Relaxed structures from a DFT study of these cases:
- interstitial Al in Zr4Al3 (P6/mmm)
- interstitial Zr in Zr4Al3 (P6/mmm)
- Al on Zr's site in Zr4Al3 (P6/mmm)
- Zr on Al's site in Zr4Al3 (P6/mmm)
- Zr vacancy in Zr4Al3 (P6/mmm)
- Al vacancy in Zr4Al3 (P6/mmm)

They can include metastable forms and reference structures, such as a clean host or a free molecule. Learned potentials proposed many of the starting structures, and made any amorphous part.

A periodic cell (Al81Zr109), relaxed in r2SCAN:
190
Lattice="0 0 16.1512 16.3255 0 0 -8.1627 14.1383 0" pbc="T T T"
Al 4.071 2.343 0.001
Al 6.801 2.349 0.002
Al 12.272 2.35 0.031
Al 9.525 2.352 0.001
Al -0.008 4.685 0.031
Al 5.439 4.702 0.002
Al 10.891 4.704 0.008
Al -4.074 7.056 0.025
Al -1.356 7.058 0.008
Al 1.363 7.065 0.001
Al 4.082 7.062 0
Al 6.801 7.05 -0.001
Al 2.728 9.423 0.002
Al -1.343 11.773 -0.001
Al 1.371 11.779 0.002
Al 4.098 11.784 0.001
Al 0.006 14.134 0
Zr -2.678 4.639 1.4
Zr 2.735 4.711 1.401
Zr 8.163 4.706 1.403
Zr -5.412 9.374 1.402
Zr 0.006 9.422 1.403
Zr 5.439 9.416 1.407
Zr -7.819 13.543 1.375
Zr -2.711 14.136 1.407
Zr 2.716 14.125 1.401
Zr -0.891 1.543 1.599
Zr 2.66 1.552 2.694
Zr 8.142 1.573 2.695
Zr 5.432 3.138 2.693
Zr 10.842 3.16 2.725
Zr 0.005 6.329 2.725
Zr 5.436 6.282 2.691
Zr 10.887 6.289 2.698
Zr 8.166 7.846 2.693
Zr -2.727 7.854 2.698
Zr 2.73 7.874 2.695
Zr 8.155 10.921 2.718
Zr -2.715 10.99 2.693
Zr 2.729 11.004 2.693
Zr -5.373 12.536 2.718
Zr 0.004 12.571 2.691
Zr 5.489 12.611 2.694
Zr 13.301 1.643 2.943
Zr 0.09 3.441 2.943
Zr -0.014 0.023 4.035
Zr 5.431 0.007 3.981
Zr 10.853 0.016 3.997
Zr 2.723 4.747 3.997
Zr 8.145 4.717 3.986
Zr -2.752 4.766 4.024
Zr -5.436 9.416 3.986
Zr 0.006 9.443 3.986
Zr 5.441 9.438 3.981
Al 2.719 0.004 5.384
Al 8.149 0.005 5.39
Al 13.591 0.005 5.443
Al 1.363 2.371 5.443
Al 4.074 2.363 5.382
Al 6.788 2.362 5.388
Al 9.493 2.367 5.408
Al 5.436 4.719 5.385
Al 10.86 4.731 5.404
Al -4.09 7.085 5.398
Al -1.364 7.099 5.404
Al 1.367 7.101 5.408
Al 4.084 7.084 5.39
Al 6.797 7.075 5.386
Al 9.514 7.075 5.389
Al -2.721 9.437 5.389
Al 2.724 9.441 5.388
Al 8.16 9.424 5.4
Al -6.803 11.782 5.393
Al -4.079 11.783 5.4
Al -1.363 11.789 5.386
Al 1.358 11.79 5.385
Al 4.079 11.791 5.382
Al 6.8 11.786 5.384
Al -1.378 2.386 5.459
Al 12.199 2.387 5.492
Al -0.004 4.767 5.492
Zr -0.011 0.019 6.804
Zr 5.433 0.006 6.787
Zr 10.868 0.004 6.803
Zr -2.737 4.74 6.817
Zr 2.726 4.728 6.803
Zr 8.148 4.722 6.792
Zr -5.446 9.433 6.79
Zr 0 9.443 6.792
Zr 5.441 9.436 6.787
Zr 2.725 1.574 8.081
Zr 8.151 1.574 8.082
Zr 13.597 1.576 8.102
Zr 5.439 3.147 8.078
Zr -0.001 3.151 8.102
Zr 10.867 3.15 8.094
Zr 0.001 6.302 8.094
Zr 5.438 6.289 8.078
Zr 10.873 6.294 8.08
Zr -2.725 7.869 8.08
Zr 2.725 7.866 8.082
Zr 8.158 7.86 8.078
Zr -2.723 11.003 8.078
Zr 2.718 11.001 8.078
Zr 8.16 10.994 8.079
Zr -5.439 12.568 8.079
Zr -0.002 12.573 8.078
Zr 5.437 12.565 8.081
Zr 5.444 -0.001 9.363
Zr -2.729 4.727 9.371
Zr 2.73 4.72 9.37
Zr 8.156 4.714 9.366
Zr -5.442 9.427 9.364
Zr 0.002 9.432 9.366
Zr 5.441 9.423 9.363
Zr -8.162 14.136 9.368
Zr 2.71 14.134 9.37
Al -1.359 2.354 10.735
Al 1.376 2.353 10.74
Al 12.227 2.357 10.743
Al 0.008 4.728 10.743
Al 5.437 14.123 10.74
Al 8.158 -0.001 10.769
Al 4.09 2.354 10.763
Al 6.801 2.355 10.769
Al 9.513 2.356 10.769
Al 5.446 4.712 10.769
Al 10.875 4.716 10.767
Al -4.084 7.074 10.765
Al -1.359 7.079 10.767
Al 1.366 7.078 10.769
Al 4.085 7.072 10.769
Al 6.801 7.067 10.767
Al 9.52 7.068 10.763
Al -2.719 9.428 10.763
Al 2.723 9.426 10.769
Al 8.162 9.42 10.762
Al -6.799 11.776 10.759
Al -4.077 11.779 10.762
Al -1.358 11.782 10.767
Al 1.359 11.778 10.769
Al 4.079 11.773 10.763
Al 6.803 11.772 10.759
Al -5.434 14.132 10.759
Zr -2.721 4.713 12.131
Zr 2.736 4.716 12.164
Zr 8.162 4.71 12.17
Zr -5.439 9.421 12.158
Zr 0.003 9.425 12.17
Zr 5.444 9.419 12.167
Zr -8.159 14.132 12.154
Zr -2.717 14.133 12.167
Zr 2.71 14.127 12.164
Zr 13.538 1.52 13.319
Zr 0.077 3.174 13.319
Zr 2.726 1.553 13.434
Zr 10.878 3.144 13.449
Zr 0.001 6.29 13.449
Zr 10.877 6.279 13.45
Zr -2.714 7.858 13.45
Zr 8.164 10.975 13.433
Zr -5.424 12.555 13.433
Zr 5.455 12.555 13.434
Zr 8.162 1.566 13.46
Zr 5.446 3.135 13.459
Zr 5.441 6.274 13.461
Zr 8.164 7.838 13.451
Zr 2.726 7.852 13.46
Zr -2.708 10.987 13.451
Zr 2.724 10.99 13.459
Zr 0.008 12.563 13.461
Zr 10.887 0 14.745
Zr 2.719 4.71 14.745
Zr 8.156 4.695 14.748
Zr -2.793 4.838 14.694
Zr -5.414 9.377 14.731
Zr 0.018 9.423 14.748
Zr 5.446 9.407 14.749
Zr -2.708 14.125 14.749
Zr -0.012 0.021 14.769
Al -1.483 2.568 15.473
Al -6.705 11.613 15.989
Al 13.637 -0.001 16.08
Al 1.345 2.328 16.08
Al 9.528 7.044 16.147
Al -2.701 9.409 16.147
Al 8.17 9.372 16.14
Al -4.039 11.749 16.14
Al 6.801 11.704 16.091
Al -5.374 14.1 16.091

A periodic cell (Al81Zr109), relaxed in r2SCAN:
190
Lattice="0 0 16.1512 16.3255 0 0 -8.1627 14.1383 0" pbc="T T T"
Al 5.447 4.712 -0.001
Al 10.878 4.712 -0.001
Al -4.079 7.064 0.019
Al -1.359 7.052 0.009
Al 1.359 7.052 0.009
Al 4.079 7.064 0.019
Al -1.356 11.774 0
Al 1.356 11.774 0
Al 2.646 0.008 0.053
Al 13.68 0.008 0.053
Al 0 4.646 0.056
Zr 0 1.521 1.445
Zr 2.705 4.655 1.406
Zr 8.163 4.712 1.401
Zr 13.62 4.655 1.406
Zr -5.423 9.412 1.405
Zr 0 9.418 1.403
Zr 5.423 9.412 1.405
Zr 8.163 13.139 1.426
Zr -2.731 14.135 1.399
Zr 2.731 14.135 1.399
Zr 2.753 1.59 2.748
Zr 8.163 1.571 2.691
Zr 13.573 1.59 2.748
Zr 5.439 3.148 2.697
Zr 10.886 3.148 2.697
Zr 0 6.344 2.735
Zr 5.438 6.283 2.693
Zr 10.888 6.283 2.693
Zr 8.163 7.834 2.696
Zr -2.724 7.86 2.696
Zr 2.724 7.86 2.696
Zr -2.721 10.997 2.696
Zr 2.721 10.997 2.696
Zr -5.397 12.549 2.734
Zr 5.397 12.549 2.734
Zr 0 12.571 2.692
Zr 8.163 10.876 2.795
Zr 0 3.445 3.015
Zr 5.436 0.008 3.983
Zr 10.89 0.008 3.983
Zr 0 0.064 4.047
Zr 8.163 4.711 3.983
Zr 2.749 4.758 4.017
Zr 13.577 4.758 4.017
Zr -5.436 9.417 3.993
Zr 0 9.44 3.99
Zr 5.436 9.417 3.993
Al 2.727 0.009 5.404
Al 8.163 0.005 5.385
Al 13.598 0.009 5.404
Al 4.089 2.372 5.404
Al 6.805 2.361 5.386
Al 9.52 2.361 5.386
Al 12.236 2.372 5.404
Al 5.449 4.72 5.39
Al 10.877 4.72 5.39
Al -4.087 7.082 5.398
Al -1.366 7.101 5.415
Al 1.366 7.101 5.415
Al 4.087 7.082 5.398
Al 6.803 7.067 5.39
Al 9.522 7.067 5.39
Al -2.721 9.436 5.391
Al 2.721 9.436 5.391
Al 8.163 9.415 5.42
Al -6.801 11.785 5.412
Al -4.079 11.783 5.399
Al -1.36 11.79 5.386
Al 1.36 11.79 5.386
Al 4.079 11.783 5.399
Al 6.801 11.785 5.412
Al -1.375 2.385 5.469
Al 1.375 2.385 5.469
Al 0 4.778 5.522
Zr 0 0.008 6.8
Zr 5.443 0.007 6.789
Zr 10.883 0.007 6.789
Zr -2.73 4.73 6.814
Zr 2.73 4.73 6.814
Zr 8.163 4.716 6.786
Zr -5.444 9.43 6.796
Zr 0 9.444 6.797
Zr 5.444 9.43 6.796
Zr 2.728 1.574 8.089
Zr 8.163 1.573 8.075
Zr 13.598 1.574 8.089
Zr 5.448 3.145 8.078
Zr 10.878 3.145 8.078
Zr 0 3.153 8.119
Zr 0 6.304 8.105
Zr 5.445 6.288 8.078
Zr 10.88 6.288 8.078
Zr -2.724 7.868 8.085
Zr 2.724 7.868 8.085
Zr 8.163 7.854 8.082
Zr -2.72 11.003 8.078
Zr 2.72 11.003 8.078
Zr 8.163 10.991 8.088
Zr -5.439 12.567 8.084
Zr 0 12.572 8.076
Zr 5.439 12.567 8.084
Zr 2.728 4.72 9.374
Zr 8.163 4.713 9.359
Zr 13.597 4.72 9.374
Zr -5.44 9.424 9.365
Zr 0 9.43 9.368
Zr 5.44 9.424 9.365
Zr -8.163 14.136 9.368
Zr -2.714 14.136 9.362
Zr 2.714 14.136 9.362
Al 1.364 2.348 10.755
Al 14.962 2.348 10.755
Al 4.095 2.354 10.751
Al 6.807 2.354 10.762
Al 9.518 2.354 10.762
Al 12.231 2.354 10.751
Al 0 4.718 10.769
Al 5.448 4.713 10.762
Al 10.877 4.713 10.762
Al -4.083 7.071 10.767
Al -1.361 7.074 10.773
Al 1.361 7.074 10.773
Al 4.083 7.071 10.767
Al 6.803 7.067 10.762
Al 9.522 7.067 10.762
Al -2.719 9.426 10.766
Al 2.719 9.426 10.766
Al 8.163 9.421 10.761
Al -6.801 11.78 10.761
Al -4.075 11.778 10.762
Al -1.358 11.78 10.766
Al 1.358 11.78 10.766
Al 4.075 11.778 10.762
Al 6.801 11.78 10.761
Al -5.437 14.13 10.751
Al 0 14.136 10.764
Al 5.437 14.13 10.751
Zr 2.727 4.708 12.145
Zr 13.598 4.708 12.145
Zr 8.163 4.712 12.163
Zr -5.439 9.423 12.153
Zr 0 9.42 12.171
Zr 5.439 9.423 12.153
Zr -2.708 14.131 12.167
Zr 2.708 14.131 12.167
Zr 8.163 14.125 12.179
Zr 2.769 1.537 13.377
Zr 13.557 1.537 13.377
Zr 0 3.142 13.393
Zr 5.46 3.145 13.44
Zr 10.865 3.145 13.44
Zr 5.451 6.28 13.448
Zr 10.874 6.28 13.448
Zr 8.163 7.84 13.447
Zr 8.163 10.979 13.421
Zr -5.422 12.564 13.425
Zr 5.422 12.564 13.425
Zr 8.163 1.564 13.454
Zr 0 6.284 13.459
Zr -2.714 7.853 13.454
Zr 2.714 7.853 13.454
Zr -2.71 10.986 13.451
Zr 2.71 10.986 13.451
Zr 0 12.563 13.46
Zr 8.163 4.703 14.741
Zr 2.781 4.792 14.707
Zr 13.544 4.792 14.707
Zr -5.414 9.378 14.724
Zr 0 9.416 14.748
Zr 5.414 9.378 14.724
Zr -2.731 14.129 14.747
Zr 2.731 14.129 14.747
Zr 0 0.032 14.839
Al 1.586 2.516 15.729
Al 14.739 2.516 15.729
Al -6.686 11.61 15.928
Al 6.686 11.61 15.928
Al 4.137 2.351 16.147
Al 6.811 2.354 16.147
Al 9.514 2.354 16.147
Al 12.189 2.351 16.147
Al 6.8 7.054 16.148
Al 9.525 7.054 16.148
Al -2.712 9.415 16.149
Al 2.712 9.415 16.149
Al 8.163 9.383 16.147
Al -4.054 11.772 16.149
Al 4.054 11.772 16.149
Al 0 14.133 16.147

A periodic cell (Al81Zr109), relaxed in r2SCAN:
190
Lattice="0 0 16.1512 16.3255 0 0 -8.1627 14.1383 0" pbc="T T T"
Al 1.365 2.356 0.007
Al 4.079 2.355 0.005
Al 5.435 4.71 0
Al -2.726 9.414 0.001
Al -6.795 11.783 0.001
Al -4.075 11.772 0.018
Al -1.354 11.772 0.007
Al -5.435 14.134 0.009
Zr 0.013 0.002 1.401
Zr 10.904 0.039 1.376
Zr 2.716 4.717 1.403
Zr 8.146 4.71 1.398
Zr 13.592 4.69 1.386
Zr 0.017 9.424 1.422
Zr 5.464 9.43 1.378
Zr 10.86 9.423 1.394
Zr -2.715 14.127 1.41
Zr 2.943 11.132 2.455
Zr -0.068 6.264 2.642
Zr -2.973 7.724 2.569
Zr 2.795 7.898 2.614
Zr 0.007 12.684 2.627
Zr 2.723 1.565 2.696
Zr 8.163 1.576 2.69
Zr 13.603 1.573 2.69
Zr -0.008 3.129 2.687
Zr 5.438 3.144 2.696
Zr 10.872 3.126 2.691
Zr 5.443 6.281 2.688
Zr 10.823 6.252 2.676
Zr 8.14 7.852 2.691
Zr -2.652 10.941 2.722
Zr 8.17 10.994 2.693
Zr -5.431 12.55 2.697
Zr 5.478 12.589 2.666
Zr 1.042 10.232 3.908
Zr 2.741 4.665 3.984
Zr 8.149 4.708 3.99
Zr 13.551 4.672 3.971
Al -0.976 8.721 3.954
Zr 5.445 9.425 3.981
Zr 10.847 9.415 3.985
Zr -2.711 14.111 3.986
Zr 2.696 14.123 3.99
Zr 8.161 14.133 3.984
Zr 1.294 7.229 5.223
Al 13.606 0.004 5.384
Al 8.147 0.052 5.405
Al 1.359 2.335 5.386
Al 4.086 2.337 5.39
Al -1.361 2.355 5.387
Al 6.796 2.363 5.397
Al 9.514 2.363 5.395
Al 12.237 2.352 5.371
Al -0.01 4.681 5.397
Al 5.45 4.701 5.397
Al 10.854 4.699 5.395
Al 4.117 7.04 5.439
Al 12.179 7.036 5.394
Al 6.791 7.065 5.397
Al 9.494 7.058 5.393
Al 8.159 9.424 5.378
Al -6.8 11.779 5.383
Al -4.075 11.776 5.382
Al -1.303 11.777 5.352
Al 4.08 11.796 5.362
Al 6.809 11.785 5.385
Al -5.44 14.129 5.381
Al -2.881 9.405 5.522
Al -1.503 6.892 5.588
Al 2.95 9.417 5.677
Al 1.443 12.053 5.778
Zr -0.025 9.473 6.646
Zr 10.928 0.096 6.844
Zr 2.725 4.685 6.783
Zr 8.151 4.709 6.801
Zr 13.537 4.654 6.816
Zr 5.532 9.448 6.835
Zr 10.835 9.413 6.803
Zr -8.154 14.131 6.789
Zr -2.715 14.134 6.79
Zr 2.721 1.563 8.079
Zr 8.159 1.588 8.104
Zr 13.614 1.571 8.09
Zr -0.006 3.122 8.088
Zr 5.438 3.139 8.088
Zr 10.874 3.148 8.097
Zr 0 6.271 8.086
Zr 5.466 6.268 8.104
Zr 10.866 6.276 8.095
Zr -2.764 7.849 8.11
Zr 2.732 7.826 8.108
Zr 8.159 7.847 8.094
Zr -2.707 10.99 8.087
Zr 8.17 11.001 8.086
Zr -5.438 12.563 8.077
Zr -0.035 12.588 8.144
Zr 5.453 12.578 8.092
Zr 2.752 11.023 8.152
Zr -0.005 9.429 9.342
Zr 0.003 0 9.37
Zr 5.436 0.001 9.37
Zr 10.882 0.006 9.405
Zr -2.718 4.715 9.381
Zr 2.721 4.703 9.367
Zr 8.159 4.712 9.381
Zr -5.442 9.423 9.379
Zr 5.443 9.421 9.392
Al 8.155 0.006 10.787
Al 13.612 0.005 10.774
Al -1.357 2.356 10.776
Al 1.362 2.355 10.772
Al 4.079 2.354 10.774
Al 6.796 2.357 10.78
Al 9.519 2.362 10.782
Al 12.247 2.361 10.776
Al 0.001 4.71 10.772
Al 5.438 4.707 10.78
Al 10.881 4.713 10.778
Al -1.358 7.075 10.77
Al 1.355 7.069 10.769
Al 4.082 7.061 10.776
Al 6.803 7.065 10.779
Al 9.52 7.068 10.778
Al 12.239 7.068 10.776
Al -2.716 9.426 10.773
Al 2.716 9.423 10.773
Al 8.166 9.426 10.774
Al -6.799 11.783 10.772
Al -4.082 11.781 10.774
Al -1.365 11.778 10.784
Al 1.355 11.781 10.785
Al 4.089 11.787 10.78
Al 6.81 11.785 10.771
Al -5.441 14.137 10.771
Zr 0.006 0.001 12.174
Zr 5.436 0 12.177
Zr 10.886 0.008 12.17
Zr -2.721 4.711 12.171
Zr 2.718 4.71 12.174
Zr 8.158 4.712 12.179
Zr -5.443 9.427 12.174
Zr -0.001 9.423 12.174
Zr 5.448 9.425 12.166
Zr -2.722 7.855 13.446
Zr 2.719 7.853 13.446
Zr 2.725 10.999 13.432
Zr 5.452 12.573 13.444
Zr 2.724 1.569 13.464
Zr 8.155 1.57 13.461
Zr 13.612 1.576 13.458
Zr 0.004 3.143 13.461
Zr 5.435 3.139 13.464
Zr 10.88 3.143 13.46
Zr -0.002 6.282 13.456
Zr 5.438 6.281 13.46
Zr 10.879 6.283 13.455
Zr 8.159 7.853 13.458
Zr -2.722 10.995 13.466
Zr 8.172 10.998 13.458
Zr -5.438 12.568 13.462
Zr -0.005 12.569 13.452
Zr 0.013 0.004 14.747
Zr 10.885 0.007 14.727
Zr 8.153 4.71 14.745
Zr 13.6 4.705 14.736
Zr 5.449 9.426 14.725
Zr 10.879 9.429 14.743
Zr 2.718 4.712 14.756
Zr -0.024 9.412 14.757
Zr -2.722 14.132 14.756
Al 8.166 0.011 16.123
Al 13.622 0.013 16.132
Al -1.356 2.354 16.147
Al 6.796 2.357 16.149
Al 9.517 2.36 16.143
Al 12.244 2.358 16.141
Al -0.008 4.709 16.146
Al 10.867 4.703 16.139
Al -1.376 7.072 16.142
Al 1.354 7.075 16.143
Al 4.087 7.071 16.131
Al 6.798 7.066 16.145
Al 9.505 7.063 16.138
Al 12.211 7.05 16.082
Al 2.733 9.433 16.084
Al 8.163 9.426 16.143
Al 1.368 11.796 16.091
Al 4.118 11.805 16.054
Al 6.823 11.789 16.133

A periodic cell (Al82Zr108), relaxed in r2SCAN:
190
Lattice="0 0 16.1512 16.3255 0 0 -8.1627 14.1383 0" pbc="T T T"
Al 8.163 0.004 0
Al 4.085 2.356 0.006
Al 6.802 2.356 0.006
Al 9.524 2.356 0.006
Al 12.241 2.356 0.006
Al 5.443 4.714 0.002
Al 10.883 4.714 0.002
Al -4.081 7.074 0.008
Al 4.081 7.074 0.008
Al 6.801 7.061 0
Al 9.524 7.061 0
Al 8.163 9.411 0.019
Al -5.499 14.109 0.047
Al 5.499 14.109 0.047
Zr 5.417 0.005 1.399
Zr 10.908 0.005 1.399
Zr -2.726 4.746 1.405
Zr 2.726 4.746 1.405
Zr 8.163 4.71 1.404
Zr -5.439 9.437 1.403
Zr 0 9.442 1.398
Zr 5.439 9.437 1.403
Al 0 1.252 1.453
Zr 8.163 12.921 1.473
Zr 2.683 1.567 2.685
Zr 8.163 1.573 2.69
Zr 13.642 1.567 2.685
Zr 5.428 3.145 2.69
Zr 10.897 3.145 2.69
Zr 5.438 6.282 2.693
Zr 10.888 6.282 2.693
Zr 0 6.354 2.711
Zr 8.163 7.815 2.713
Zr -2.728 7.873 2.695
Zr 2.728 7.873 2.695
Zr -2.72 10.996 2.695
Zr 2.72 10.996 2.695
Zr -5.387 12.516 2.736
Zr 5.387 12.516 2.736
Zr 0 12.571 2.69
Zr 0 3.442 2.829
Zr 8.163 10.77 2.885
Zr 5.432 0.003 3.976
Zr 10.894 0.003 3.976
Zr -2.735 4.742 3.997
Zr 2.735 4.742 3.997
Zr 8.163 4.701 3.985
Zr 0 9.443 3.989
Zr 5.428 9.396 4.006
Zr 10.897 9.396 4.006
Zr 8.163 14.129 3.972
Al 2.712 0.002 5.378
Al 8.163 0.004 5.382
Al 13.613 0.002 5.378
Al -1.353 2.368 5.387
Al 1.353 2.368 5.387
Al 4.074 2.36 5.376
Al 6.799 2.354 5.379
Al 9.526 2.354 5.379
Al 12.252 2.36 5.376
Al 5.443 4.709 5.388
Al 10.883 4.709 5.388
Al -4.082 7.071 5.397
Al -1.362 7.091 5.402
Al 1.362 7.091 5.402
Al 4.082 7.071 5.397
Al 6.8 7.051 5.402
Al 9.525 7.051 5.402
Al -2.719 9.432 5.393
Al 2.719 9.432 5.393
Al -4.079 11.778 5.404
Al -1.36 11.789 5.387
Al 1.36 11.789 5.387
Al 4.079 11.778 5.404
Al 6.798 11.77 5.434
Al 9.528 11.77 5.434
Al 0 4.753 5.462
Al 8.163 9.391 5.465
Zr 0 0.032 6.778
Zr 5.437 0.004 6.782
Zr 10.889 0.004 6.782
Zr 2.726 4.718 6.799
Zr 8.163 4.702 6.79
Zr 13.6 4.718 6.799
Zr -5.44 9.422 6.808
Zr 0 9.437 6.793
Zr 5.44 9.422 6.808
Zr 2.72 1.573 8.077
Zr 8.163 1.57 8.074
Zr 13.606 1.573 8.077
Zr 0 3.141 8.096
Zr 5.442 3.139 8.077
Zr 10.884 3.139 8.077
Zr 0 6.289 8.086
Zr 5.44 6.277 8.08
Zr 10.886 6.277 8.08
Zr 8.163 7.845 8.092
Zr -2.721 7.859 8.08
Zr 2.721 7.859 8.08
Zr -2.721 11.003 8.077
Zr 2.721 11.003 8.077
Zr 8.163 10.993 8.101
Zr -5.441 12.572 8.086
Zr 0 12.574 8.074
Zr 5.441 12.572 8.086
Zr 0 0.002 9.365
Zr 5.444 0.004 9.363
Zr 10.881 0.004 9.363
Zr -2.723 4.713 9.368
Zr 2.723 4.713 9.368
Zr 8.163 4.709 9.366
Zr -5.439 9.423 9.37
Zr 0 9.43 9.362
Zr 5.439 9.423 9.37
Al 2.717 0.003 10.764
Al 8.163 0.003 10.765
Al 13.609 0.003 10.764
Al -1.357 2.349 10.77
Al 1.357 2.349 10.77
Al 4.082 2.355 10.766
Al 6.802 2.356 10.769
Al 9.524 2.356 10.769
Al 12.244 2.355 10.766
Al 0 4.715 10.767
Al 5.442 4.709 10.768
Al 10.883 4.709 10.768
Al -4.08 7.066 10.766
Al -1.361 7.072 10.763
Al 1.361 7.072 10.763
Al 4.08 7.066 10.766
Al 6.802 7.062 10.768
Al 9.523 7.062 10.768
Al -2.718 9.427 10.761
Al 2.718 9.427 10.761
Al 8.163 9.421 10.765
Al -6.803 11.789 10.764
Al -4.077 11.785 10.76
Al -1.358 11.787 10.761
Al 1.358 11.787 10.761
Al 4.077 11.785 10.76
Al 6.803 11.789 10.764
Zr -5.437 9.424 12.145
Zr 5.437 9.424 12.145
Zr 0 0.002 12.215
Zr 5.446 0.001 12.169
Zr 10.879 0.001 12.169
Zr -2.72 4.711 12.16
Zr 2.72 4.711 12.16
Zr 8.163 4.71 12.17
Zr 0 9.429 12.16
Zr 0 3.158 13.438
Zr 0 6.302 13.447
Zr -2.715 7.86 13.446
Zr 2.715 7.86 13.446
Zr -2.708 10.993 13.442
Zr 2.708 10.993 13.442
Zr 8.163 10.982 13.41
Zr -5.418 12.582 13.422
Zr 5.418 12.582 13.422
Zr 2.718 1.558 13.453
Zr 8.163 1.572 13.461
Zr 13.607 1.558 13.453
Zr 5.439 3.14 13.461
Zr 10.886 3.14 13.461
Zr 5.445 6.276 13.453
Zr 10.881 6.276 13.453
Zr 8.163 7.842 13.452
Zr 0 12.573 13.454
Zr 5.436 -0.001 14.748
Zr 10.89 -0.001 14.748
Zr 8.163 4.702 14.748
Zr -2.739 4.765 14.732
Zr 2.739 4.765 14.732
Zr -5.405 9.367 14.711
Zr 0 9.438 14.736
Zr 5.405 9.367 14.711
Zr 0 0.024 14.921
Al -6.645 11.61 15.858
Al 6.645 11.61 15.858
Al -1.44 2.514 15.974
Al 1.44 2.514 15.974
Al 0 4.781 16.146
Al -1.361 7.097 16.143
Al 1.361 7.097 16.143
Al -2.715 9.43 16.142
Al 2.715 9.43 16.142
Al -4.039 11.774 16.138
Al -1.355 11.786 16.144
Al 1.355 11.786 16.144
Al 4.039 11.774 16.138
